Relaxed structures from a DFT study of the reaction GaMe3 → GaMe2* + Me* (dissociative adsorption) on bare Ir(111)

They can include metastable forms and reference structures, such as a clean host or a free molecule. Learned potentials proposed many of the starting structures, and made any amorphous part.

A slab (C3GaH9Ir64), relaxed in r2SCAN+rVV10 with the first 32 atoms held:
77
Lattice="10.8437 0 0 -5.4218 9.3909 0 0 0 25" pbc="T T F"
Ir 0 1.565 6
Ir 2.711 1.565 6
Ir 5.422 1.565 6
Ir 8.133 1.565 6
Ir -1.355 3.913 6
Ir 1.355 3.913 6
Ir 4.066 3.913 6
Ir 6.777 3.913 6
Ir -2.711 6.261 6
Ir 0 6.261 6
Ir 2.711 6.261 6
Ir 5.422 6.261 6
Ir -4.066 8.608 6
Ir -1.355 8.608 6
Ir 1.355 8.608 6
Ir 4.066 8.608 6
Ir 1.355 0.783 8.213
Ir 4.066 0.783 8.213
Ir 6.777 0.783 8.213
Ir 9.488 0.783 8.213
Ir 0 3.13 8.213
Ir 2.711 3.13 8.213
Ir 5.422 3.13 8.213
Ir 8.133 3.13 8.213
Ir -1.356 5.478 8.213
Ir 1.355 5.478 8.213
Ir 4.066 5.478 8.213
Ir 6.777 5.478 8.213
Ir -2.711 7.826 8.213
Ir 0 7.826 8.213
Ir 2.711 7.826 8.213
Ir 5.422 7.826 8.213
Ir 2.708 0.001 10.378
Ir 10.841 -0.001 10.391
Ir -1.353 2.351 10.391
Ir 1.361 2.355 10.398
Ir 4.055 2.355 10.399
Ir 6.769 2.351 10.39
Ir -2.713 4.701 10.387
Ir 0.003 4.7 10.386
Ir 2.708 4.705 10.422
Ir 5.411 4.699 10.392
Ir -1.354 7.048 10.395
Ir 1.366 7.037 10.409
Ir 4.051 7.036 10.41
Ir 6.77 7.047 10.393
Ir -0.002 9.39 10.389
Ir 2.709 9.388 10.386
Ir 2.713 1.542 12.604
Ir -0.011 1.56 12.566
Ir 5.434 1.559 12.567
Ir 8.133 1.571 12.566
Ir -1.357 3.914 12.564
Ir 1.337 3.922 12.589
Ir 4.086 3.923 12.593
Ir 6.786 3.913 12.562
Ir -2.71 6.264 12.568
Ir -0.016 6.261 12.563
Ir 5.44 6.265 12.563
Ir -4.062 8.614 12.567
Ir -1.357 8.612 12.567
Ir 1.349 8.627 12.558
Ir 4.074 8.627 12.56
Ir 2.709 6.287 12.712
Ga 2.704 3.121 14.732
C 2.702 6.46 14.816
H 2.591 7.504 15.114
H 1.865 5.892 15.227
H 3.645 6.078 15.211
H 5.157 3.971 15.321
H 0.317 3.693 15.582
H 0.658 1.964 15.707
C 4.381 3.363 15.782
H 4.78 2.357 15.934
C 1.077 2.961 15.857
H 4.086 3.796 16.74
H 1.366 3.095 16.901

A slab (C3GaH9Ir64), relaxed in r2SCAN+rVV10 with the first 32 atoms held:
77
Lattice="10.8437 0 0 -5.4218 9.3909 0 0 0 25" pbc="T T F"
Ir 0 1.565 6
Ir 2.711 1.565 6
Ir 5.422 1.565 6
Ir 8.133 1.565 6
Ir -1.355 3.913 6
Ir 1.355 3.913 6
Ir 4.066 3.913 6
Ir 6.777 3.913 6
Ir -2.711 6.261 6
Ir 0 6.261 6
Ir 2.711 6.261 6
Ir 5.422 6.261 6
Ir -4.066 8.608 6
Ir -1.355 8.608 6
Ir 1.355 8.608 6
Ir 4.066 8.608 6
Ir 1.355 0.783 8.213
Ir 4.066 0.783 8.213
Ir 6.777 0.783 8.213
Ir 9.488 0.783 8.213
Ir 0 3.13 8.213
Ir 2.711 3.13 8.213
Ir 5.422 3.13 8.213
Ir 8.133 3.13 8.213
Ir -1.356 5.478 8.213
Ir 1.355 5.478 8.213
Ir 4.066 5.478 8.213
Ir 6.777 5.478 8.213
Ir -2.711 7.826 8.213
Ir 0 7.826 8.213
Ir 2.711 7.826 8.213
Ir 5.422 7.826 8.213
Ir 0.014 0.011 10.403
Ir 2.71 0.003 10.426
Ir 8.133 0.002 10.391
Ir 1.355 2.35 10.426
Ir 4.058 2.347 10.379
Ir 6.772 2.346 10.394
Ir -1.353 2.353 10.376
Ir -2.707 4.702 10.397
Ir 0.008 4.69 10.407
Ir 2.696 4.686 10.407
Ir 5.414 4.698 10.395
Ir -4.064 7.049 10.376
Ir 1.348 7.043 10.383
Ir 4.065 7.048 10.391
Ir -1.359 7.057 10.406
Ir -0.019 9.388 10.406
Ir 0.003 6.265 12.55
Ir -0.04 1.579 12.605
Ir 2.741 1.586 12.61
Ir 5.425 1.578 12.561
Ir 8.129 1.567 12.563
Ir -1.37 3.908 12.561
Ir 4.077 3.911 12.562
Ir 6.779 3.914 12.569
Ir -2.723 6.252 12.562
Ir 2.72 6.276 12.556
Ir 5.421 6.258 12.563
Ir -4.076 8.568 12.607
Ir 1.371 8.61 12.557
Ir 4.053 8.602 12.575
Ir 1.355 3.943 12.718
Ir -1.33 8.595 12.717
Ga 1.312 0.762 14.543
C 1.34 4.136 14.821
C -1.176 8.504 14.82
H 1.344 5.187 15.111
H -0.26 7.987 15.114
H 4.27 0.126 15.225
H 0.44 3.663 15.218
H 2.231 3.655 15.23
H -2.033 7.959 15.222
C 1.345 0.787 16.481
H 2.271 1.245 16.826
H 0.496 1.362 16.849
H -4.138 9.156 16.856

A slab (C3GaH9Ir64), relaxed in r2SCAN+rVV10 with the first 32 atoms held:
77
Lattice="10.8437 0 0 -5.4218 9.3909 0 0 0 25" pbc="T T F"
Ir 0 1.565 6
Ir 2.711 1.565 6
Ir 5.422 1.565 6
Ir 8.133 1.565 6
Ir -1.355 3.913 6
Ir 1.355 3.913 6
Ir 4.066 3.913 6
Ir 6.777 3.913 6
Ir -2.711 6.261 6
Ir 0 6.261 6
Ir 2.711 6.261 6
Ir 5.422 6.261 6
Ir -4.066 8.608 6
Ir -1.355 8.608 6
Ir 1.355 8.608 6
Ir 4.066 8.608 6
Ir 1.355 0.783 8.213
Ir 4.066 0.783 8.213
Ir 6.777 0.783 8.213
Ir 9.488 0.783 8.213
Ir 0 3.13 8.213
Ir 2.711 3.13 8.213
Ir 5.422 3.13 8.213
Ir 8.133 3.13 8.213
Ir -1.356 5.478 8.213
Ir 1.355 5.478 8.213
Ir 4.066 5.478 8.213
Ir 6.777 5.478 8.213
Ir -2.711 7.826 8.213
Ir 0 7.826 8.213
Ir 2.711 7.826 8.213
Ir 5.422 7.826 8.213
Ir 0.001 0.01 10.385
Ir 2.702 0.01 10.409
Ir 5.414 0.003 10.39
Ir 8.134 0.002 10.387
Ir 4.057 2.348 10.388
Ir 6.771 2.349 10.39
Ir -1.349 2.35 10.39
Ir 1.356 2.357 10.409
Ir -2.71 4.701 10.394
Ir 0.012 4.687 10.407
Ir 2.698 4.688 10.409
Ir 5.412 4.696 10.396
Ir -1.358 7.046 10.397
Ir 1.352 7.038 10.388
Ir 4.063 7.039 10.391
Ir -4.068 7.05 10.391
Ir -0.017 1.563 12.559
Ir 2.726 1.571 12.608
Ir 5.437 1.574 12.563
Ir 8.132 1.562 12.566
Ir -1.371 3.906 12.563
Ir 4.076 3.906 12.568
Ir 6.777 3.913 12.569
Ir -2.714 6.241 12.57
Ir 0.002 6.269 12.561
Ir 2.715 6.277 12.561
Ir 5.419 6.257 12.571
Ir -4.087 8.586 12.597
Ir -1.34 8.596 12.592
Ir 1.363 8.606 12.561
Ir 4.069 8.605 12.566
Ir 1.357 3.915 12.69
Ga -2.715 9.293 14.727
C 1.346 3.989 14.8
H 0.394 4.394 15.146
H 2.159 4.627 15.147
H 1.479 2.981 15.191
H -0.142 9.036 15.356
H 0.38 0.793 15.486
C -1.094 8.673 15.736
H -1.078 7.582 15.758
C 1.195 0.247 15.958
H -4.598 8.665 16.291
H -1.26 9.056 16.747
H 1.574 0.798 16.821

A slab (C3GaH9Ir64), relaxed in r2SCAN+rVV10 with the first 32 atoms held:
77
Lattice="10.8437 0 0 -5.4218 9.3909 0 0 0 25" pbc="T T F"
Ir 0 1.565 6
Ir 2.711 1.565 6
Ir 5.422 1.565 6
Ir 8.133 1.565 6
Ir -1.355 3.913 6
Ir 1.355 3.913 6
Ir 4.066 3.913 6
Ir 6.777 3.913 6
Ir -2.711 6.261 6
Ir 0 6.261 6
Ir 2.711 6.261 6
Ir 5.422 6.261 6
Ir -4.066 8.608 6
Ir -1.355 8.608 6
Ir 1.355 8.608 6
Ir 4.066 8.608 6
Ir 1.355 0.783 8.213
Ir 4.066 0.783 8.213
Ir 6.777 0.783 8.213
Ir 9.488 0.783 8.213
Ir 0 3.13 8.213
Ir 2.711 3.13 8.213
Ir 5.422 3.13 8.213
Ir 8.133 3.13 8.213
Ir -1.356 5.478 8.213
Ir 1.355 5.478 8.213
Ir 4.066 5.478 8.213
Ir 6.777 5.478 8.213
Ir -2.711 7.826 8.213
Ir 0 7.826 8.213
Ir 2.711 7.826 8.213
Ir 5.422 7.826 8.213
Ir -0.001 0.004 10.389
Ir 2.703 0.005 10.394
Ir 5.415 0.002 10.387
Ir -1.355 2.352 10.385
Ir 1.353 2.364 10.409
Ir 4.058 2.351 10.384
Ir 6.769 2.353 10.391
Ir -2.713 4.698 10.391
Ir 0.011 4.69 10.41
Ir 2.702 4.693 10.424
Ir 5.409 4.702 10.396
Ir -4.067 7.045 10.377
Ir -1.359 7.041 10.392
Ir 1.357 7.035 10.395
Ir 4.064 7.035 10.401
Ir 2.71 9.386 10.391
Ir -0.015 1.549 12.558
Ir 2.718 1.553 12.564
Ir 5.422 1.563 12.564
Ir 8.126 1.564 12.565
Ir -1.376 3.91 12.559
Ir 4.065 3.889 12.589
Ir 6.786 3.906 12.566
Ir -2.717 6.261 12.567
Ir -0.015 6.275 12.562
Ir 2.694 6.271 12.599
Ir 5.442 6.275 12.6
Ir -4.068 8.605 12.566
Ir -1.36 8.608 12.569
Ir 1.35 8.615 12.562
Ir 4.065 8.623 12.567
Ir 1.331 3.897 12.71
Ga 4.125 5.488 14.721
C 1.163 3.797 14.811
H 0.298 3.199 15.1
H 2.061 3.331 15.221
H 1.046 4.805 15.21
H 2.041 7.118 15.24
H 6.042 3.922 15.474
C 2.947 6.758 15.724
C 5.128 4.292 15.936
H 3.588 7.619 15.934
H 4.495 3.442 16.202
H 2.692 6.245 16.654
H 5.364 4.858 16.84

A slab (C3GaH9Ir64), relaxed in r2SCAN+rVV10 with the first 32 atoms held:
77
Lattice="10.8437 0 0 -5.4218 9.3909 0 0 0 25" pbc="T T F"
Ir 0 1.565 6
Ir 2.711 1.565 6
Ir 5.422 1.565 6
Ir 8.133 1.565 6
Ir -1.356 3.913 6
Ir 1.356 3.913 6
Ir 4.066 3.913 6
Ir 6.777 3.913 6
Ir -2.711 6.261 6
Ir 0 6.261 6
Ir 2.711 6.261 6
Ir 5.422 6.261 6
Ir -4.066 8.608 6
Ir -1.356 8.608 6
Ir 1.356 8.608 6
Ir 4.066 8.608 6
Ir 1.356 0.783 8.214
Ir 4.066 0.783 8.214
Ir 6.777 0.783 8.214
Ir 9.488 0.783 8.214
Ir 0 3.13 8.214
Ir 2.711 3.13 8.214
Ir 5.422 3.13 8.214
Ir 8.133 3.13 8.214
Ir -1.356 5.478 8.214
Ir 1.356 5.478 8.214
Ir 4.066 5.478 8.214
Ir 6.777 5.478 8.214
Ir -2.711 7.826 8.214
Ir 0 7.826 8.214
Ir 2.711 7.826 8.214
Ir 5.422 7.826 8.214
Ir 0.005 0.023 10.405
Ir 2.709 0.004 10.377
Ir 5.415 0.009 10.392
Ir 8.133 0.005 10.381
Ir -1.34 2.343 10.403
Ir 6.768 2.349 10.39
Ir 1.348 2.36 10.449
Ir 4.047 2.36 10.404
Ir 0.002 4.682 10.391
Ir 2.695 4.679 10.417
Ir 5.42 4.698 10.372
Ir 8.133 4.693 10.393
Ir -1.338 7.037 10.426
Ir 1.352 7.035 10.395
Ir 4.06 7.044 10.381
Ir -4.068 7.053 10.388
Ir -1.407 3.899 12.546
Ir 2.761 6.306 12.548
Ir 2.705 1.529 12.599
Ir 5.432 1.559 12.581
Ir 8.111 1.562 12.555
Ir 4.099 3.95 12.612
Ir 6.767 3.919 12.563
Ir -2.733 6.265 12.566
Ir -0.025 6.263 12.621
Ir 5.428 6.266 12.56
Ir -4.058 8.6 12.557
Ir -1.358 8.617 12.563
Ir 1.355 8.626 12.562
Ir 4.059 8.604 12.553
Ir -0.032 1.544 12.702
Ir 1.332 3.97 12.76
H 0.101 6.06 14.436
C 0.722 5.046 14.488
Ga 2.95 2.958 14.567
C -0.146 1.393 14.808
H 9.751 0.939 15.107
H 0.026 4.451 15.085
H 1.562 5.399 15.091
H 0.673 0.77 15.171
H -0.079 2.384 15.258
C 2.923 2.985 16.506
H 2.968 1.961 16.878
H 2.006 3.454 16.863
H 3.783 3.542 16.876
